Relaxed structures: Pnma Ni3B(010) on I4/mmm Sr2ZnN2(001)

4 cells of Ni3B(010) on 6 of Sr2ZnN2(001), with [001] along [2-10]; the film is strained by +4.0% and −4.4% in the plane and +0.5% along its normal. The learned potential PET-MAD placed the film on the substrate, for up to three pairs of terminations. DFT then relaxed up to 6 Å on each side of the interface, with the rest of the substrate held and the rest of the film rigid, and the same atoms of each slab alone.

The interface (32 B, 48 N, 96 Ni, 48 Sr and 24 Zn atoms), relaxed in r2SCAN+rVV10:
248
Lattice="3.8412 7.6824 0 -7.6824 7.6824 0 0 0 51.2" pbc="T T F"
Sr -3.836 3.843 6.794
Sr 0.005 3.843 6.794
Sr -7.677 7.684 6.794
Sr -3.836 7.684 6.794
Sr 0.005 7.684 6.794
Sr -3.836 11.525 6.794
N -1.917 1.92 7.084
N -5.758 5.762 7.084
N -1.917 5.762 7.084
N 1.924 5.762 7.084
N -5.758 9.603 7.084
N -1.917 9.603 7.084
Zn -1.919 1.922 8.904
Zn -5.76 5.763 8.904
Zn -1.919 5.763 8.904
Zn 1.922 5.763 8.904
Zn -5.76 9.604 8.904
Zn -1.919 9.604 8.904
N -1.921 1.92 10.728
N -5.763 5.762 10.728
N -1.921 5.762 10.728
N 1.92 5.762 10.728
N -5.763 9.603 10.728
N -1.921 9.603 10.728
Sr -0.004 3.841 10.91
Sr -3.845 7.682 10.91
Sr -0.004 7.682 10.91
Sr 3.837 7.682 10.91
Sr -3.845 11.523 10.91
Sr -0.004 11.523 10.91
Sr -1.921 1.921 13.255
Sr -5.762 5.762 13.255
Sr -1.921 5.762 13.255
Sr 1.921 5.762 13.255
Sr -5.762 9.603 13.255
Sr -1.921 9.603 13.255
N 0 0 13.451
N -3.841 3.841 13.451
N 0 3.841 13.451
N -3.841 7.682 13.451
N 0 7.682 13.451
N -3.841 11.524 13.451
Zn 0 0 15.277
Zn -3.841 3.841 15.277
Zn 0 3.841 15.277
Zn -3.841 7.682 15.277
Zn 0 7.682 15.277
Zn -3.841 11.524 15.277
N 0 0 17.103
N -3.841 3.841 17.103
N 0 3.841 17.103
N -3.841 7.682 17.103
N 0 7.682 17.103
N -3.841 11.524 17.103
Sr -1.921 1.921 17.299
Sr -5.762 5.762 17.299
Sr -1.921 5.762 17.299
Sr 1.921 5.762 17.299
Sr -5.762 9.603 17.299
Sr -1.921 9.603 17.299
Sr 0 0 19.646
Sr -3.841 3.841 19.646
Sr 0 3.841 19.646
Sr -3.841 7.682 19.646
Sr 0 7.682 19.646
Sr -3.841 11.524 19.646
N -1.921 1.921 19.843
N -5.762 5.762 19.843
N -1.921 5.762 19.843
N 1.921 5.762 19.843
N -5.762 9.603 19.843
N -1.921 9.603 19.843
Zn -1.921 1.921 21.669
Zn -5.762 5.762 21.669
Zn -1.921 5.762 21.669
Zn 1.921 5.762 21.669
Zn -5.762 9.603 21.669
Zn -1.921 9.603 21.669
N -1.921 1.921 23.495
N -5.762 5.762 23.495
N -1.921 5.762 23.495
N 1.921 5.762 23.495
N -5.762 9.603 23.495
N -1.921 9.603 23.495
Sr 0 0 23.691
Sr -3.841 3.841 23.691
Sr 0 3.841 23.691
Sr -3.841 7.682 23.691
Sr 0 7.682 23.691
Sr -3.841 11.524 23.691
Sr -5.766 5.769 26.027
Sr 1.935 5.76 26.043
Sr -5.754 9.602 26.031
Sr -1.938 9.606 26.043
Sr -1.911 1.911 26.069
Sr -1.931 5.768 26.07
N -3.828 7.684 26.127
N 3.832 7.688 26.101
N -3.837 11.528 26.114
N -3.83 3.846 26.346
N -0.001 7.682 26.336
N -0.013 3.845 26.365
Zn -7.67 7.68 27.908
Zn -3.847 7.668 27.94
Zn -3.835 11.546 27.926
Zn -0.05 7.635 28.15
Zn -3.804 3.807 28.16
Zn -0.011 3.905 28.186
N -7.664 7.675 29.688
N -3.875 7.656 29.727
N -3.859 11.539 29.711
N -0.016 3.878 30.028
N -0.059 7.694 29.984
N -0.003 11.358 29.992
Sr 2.1 5.702 30.236
Sr -5.876 5.907 30.232
Sr -5.681 9.563 30.171
Sr -2.136 9.675 30.211
Sr -1.736 1.736 30.26
Sr -2.145 5.921 30.43
Ni 0.012 4.051 31.839
Ni -0.045 7.638 31.767
Ni 0.157 11.188 31.765
B 0.225 5.922 32.697
B 1.314 3.093 32.917
Ni -4.963 5.225 32.943
Ni 1.992 7.28 32.946
Ni -5.947 8.878 32.925
Ni -3.154 8.955 32.893
B -2.759 11.609 32.913
Ni -3.921 13.148 32.865
B -2.085 3.249 32.959
B -3.019 4.808 33.001
B -4.547 7.476 32.969
B -1.194 8.689 32.958
B -3.781 15.286 32.994
Ni -0.555 1.851 33.051
Ni 0.685 9.243 33.494
Ni -4.417 10.816 33.714
Ni -1.195 4.92 33.786
Ni 1.491 4.892 33.786
Ni -3.04 6.635 33.762
Ni -1.404 10.555 33.764
Ni -6.133 6.862 34.012
Ni 0.234 6.819 34.567
Ni 1.07 2.632 34.824
Ni -3.532 4.453 34.844
Ni 3.139 6.53 34.847
Ni -1.693 8.411 34.821
Ni -4.456 8.485 34.82
Ni -2.7 12.331 34.825
Ni -1.604 2.789 34.91
B 1.532 5.86 35.875
Ni -1.834 6.241 35.93
Ni 1.856 8.231 35.934
Ni -0.012 10.025 35.94
Ni -4.876 11.985 35.938
Ni 0.043 4.438 35.987
Ni -4.782 6.216 36
Ni -6.668 8.181 35.986
B -4.98 10.035 35.982
Ni -2.936 10.137 35.975
B -1.323 11.513 36.002
B -0.37 1.867 36.121
B -1.994 4.326 36.108
B -3.228 7.623 36.071
B -0.179 8.113 36.073
B -2.982 13.924 36.064
Ni 1.15 2.584 37.25
Ni 3.042 6.405 37.23
Ni 0.275 6.621 37.213
Ni -1.693 2.779 37.29
Ni -3.648 4.453 37.257
Ni -1.748 8.325 37.26
Ni -4.55 8.551 37.259
Ni -2.651 12.38 37.252
Ni -0.468 0.932 38.042
Ni 1.452 4.773 38.042
Ni -3.349 6.694 38.042
Ni -1.428 10.535 38.042
Ni -1.372 4.989 38.055
Ni -6.173 6.91 38.055
Ni 0.549 8.83 38.055
Ni -4.253 10.751 38.055
B -1.765 1.808 39.284
Ni -0.202 3.201 39.284
Ni -3.11 3.256 39.283
Ni -5.004 5.122 39.284
B -2.961 5.191 39.284
B 0.155 5.649 39.284
Ni 1.718 7.042 39.284
Ni -1.189 7.097 39.283
B -4.646 7.569 39.284
Ni -5.99 9.018 39.283
Ni -3.083 8.963 39.284
B -1.041 9.032 39.284
B -5.842 10.953 39.284
B -2.726 11.411 39.284
Ni -4.07 12.859 39.283
B -3.921 14.794 39.284
Ni -0.464 0.935 40.519
Ni 1.456 4.776 40.519
Ni -1.369 4.981 40.496
Ni -3.345 6.697 40.519
Ni -6.17 6.901 40.496
Ni 0.552 8.822 40.496
Ni -1.425 10.538 40.519
Ni -4.25 10.742 40.496
Ni 1.143 2.571 41.324
Ni -1.689 2.777 41.308
Ni -3.658 4.492 41.324
Ni 3.064 6.412 41.324
Ni 0.232 6.618 41.308
Ni -1.738 8.333 41.324
Ni -4.57 8.539 41.308
Ni -2.649 12.38 41.308
Ni -0.052 4.308 42.533
Ni -4.854 6.228 42.533
Ni -1.899 6.222 42.499
Ni -6.7 8.142 42.499
Ni 1.868 8.149 42.533
Ni -2.933 10.069 42.533
Ni 0.022 10.063 42.499
Ni -4.779 11.983 42.499
B -0.395 1.903 42.562
B -2.104 4.272 42.585
B 1.525 5.744 42.562
B -3.276 7.665 42.562
B -0.183 8.113 42.585
B -4.985 10.034 42.585
B -1.356 11.506 42.562
B -3.064 13.875 42.585
Ni 1.11 2.475 43.833
Ni -1.67 2.793 43.828
Ni -3.692 4.396 43.833
Ni 3.03 6.316 43.833
Ni 0.251 6.634 43.828
Ni -1.771 8.237 43.833
Ni -4.551 8.555 43.828
Ni -2.63 12.396 43.828
Ni -0.508 0.845 44.371
Ni 1.413 4.686 44.371
Ni -1.405 5.046 44.437
Ni -3.389 6.607 44.371
Ni -6.207 6.967 44.437
Ni 0.516 8.888 44.437
Ni -1.468 10.448 44.371
Ni -4.286 10.808 44.437

The strained slab of Pnma Ni3B(010) alone (32 B and 96 Ni atoms), relaxed in r2SCAN+rVV10:
128
Lattice="3.8412 7.6824 0 -7.6824 7.6824 0 0 0 25.6" pbc="T T F"
Ni -3.085 3.259 6.939
Ni -1.169 7.095 6.939
Ni -5.962 9.022 6.941
Ni -4.055 12.856 6.937
Ni -0.179 3.254 7.031
Ni -4.98 5.183 7.031
Ni 1.735 7.101 7.031
Ni -3.068 9.014 7.031
B -1.709 1.918 7.113
B -3.001 5.144 7.093
B 0.213 5.762 7.113
B -4.591 7.674 7.112
B -1.09 8.98 7.093
B -5.88 10.908 7.092
B -2.667 11.53 7.114
B -3.973 14.74 7.094
Ni -0.392 0.971 8.09
Ni 1.524 4.813 8.095
Ni -1.349 4.989 8.072
Ni -3.275 6.733 8.096
Ni -6.158 6.913 8.07
Ni 0.566 8.834 8.071
Ni -1.355 10.575 8.089
Ni -4.228 10.752 8.073
Ni 1.191 2.593 9.02
Ni -1.661 2.778 9.009
Ni -3.611 4.513 9.02
Ni 3.108 6.436 9.021
Ni 0.257 6.622 9.011
Ni -1.692 8.357 9.021
Ni -4.544 8.54 9.011
Ni -2.621 12.383 9.01
B -0.363 1.917 10.241
Ni -0.005 4.349 10.211
B 1.556 5.757 10.241
Ni -1.901 6.224 10.199
Ni -4.807 6.27 10.21
B -3.245 7.678 10.241
Ni -6.704 8.144 10.198
Ni 1.916 8.192 10.21
Ni -2.884 10.112 10.211
Ni 0.019 10.066 10.198
B -1.323 11.521 10.241
Ni -4.781 11.987 10.199
B -2.049 4.295 10.253
B -0.129 8.138 10.255
B -4.928 10.058 10.254
B -3.011 13.898 10.254
Ni 1.155 2.564 11.463
Ni -1.67 2.786 11.476
Ni -3.647 4.485 11.464
Ni 3.074 6.406 11.464
Ni 0.251 6.627 11.477
Ni -1.727 8.326 11.464
Ni -4.551 8.547 11.476
Ni -2.63 12.389 11.477
Ni -0.461 0.936 12.261
Ni 1.46 4.777 12.261
Ni -1.364 4.993 12.274
Ni -3.341 6.697 12.261
Ni -6.166 6.913 12.274
Ni 0.556 8.834 12.274
Ni -1.421 10.539 12.261
Ni -4.245 10.755 12.274
B -1.758 1.811 13.502
Ni -0.195 3.205 13.503
Ni -3.102 3.26 13.501
Ni -4.996 5.126 13.503
B -2.954 5.195 13.503
B 0.163 5.653 13.502
Ni 1.726 7.046 13.503
Ni -1.181 7.101 13.501
B -4.639 7.573 13.502
Ni -5.983 9.021 13.501
Ni -3.076 8.967 13.503
B -1.033 9.036 13.503
B -5.835 10.957 13.503
B -2.718 11.414 13.502
Ni -4.062 12.863 13.501
B -3.914 14.798 13.503
Ni -0.457 0.939 14.738
Ni 1.464 4.78 14.738
Ni -1.361 4.985 14.715
Ni -3.338 6.701 14.738
Ni -6.163 6.905 14.715
Ni 0.559 8.826 14.715
Ni -1.417 10.542 14.738
Ni -4.242 10.746 14.715
Ni 1.151 2.575 15.543
Ni -1.681 2.781 15.526
Ni -3.65 4.496 15.543
Ni 3.072 6.416 15.543
Ni 0.239 6.622 15.526
Ni -1.73 8.337 15.543
Ni -4.562 8.543 15.526
Ni -2.642 12.384 15.526
Ni -1.891 6.226 16.718
Ni -6.693 8.146 16.718
Ni 0.03 10.067 16.718
Ni -4.772 11.987 16.718
B -0.388 1.907 16.781
B -2.096 4.276 16.803
Ni -0.045 4.312 16.752
B 1.533 5.748 16.781
Ni -4.846 6.232 16.752
B -3.269 7.668 16.781
B -0.175 8.117 16.803
Ni 1.876 8.153 16.752
B -4.977 10.038 16.803
Ni -2.926 10.073 16.752
B -1.348 11.51 16.781
B -3.056 13.879 16.803
Ni -1.662 2.797 18.047
Ni 0.258 6.638 18.047
Ni -4.543 8.559 18.047
Ni -2.623 12.4 18.047
Ni 1.118 2.479 18.052
Ni -3.684 4.4 18.052
Ni 3.038 6.32 18.052
Ni -1.763 8.241 18.052
Ni -0.5 0.849 18.59
Ni 1.42 4.69 18.59
Ni -3.381 6.611 18.59
Ni -1.461 10.452 18.59
Ni -1.397 5.05 18.656
Ni -6.199 6.971 18.656
Ni 0.523 8.892 18.656
Ni -4.278 10.812 18.656
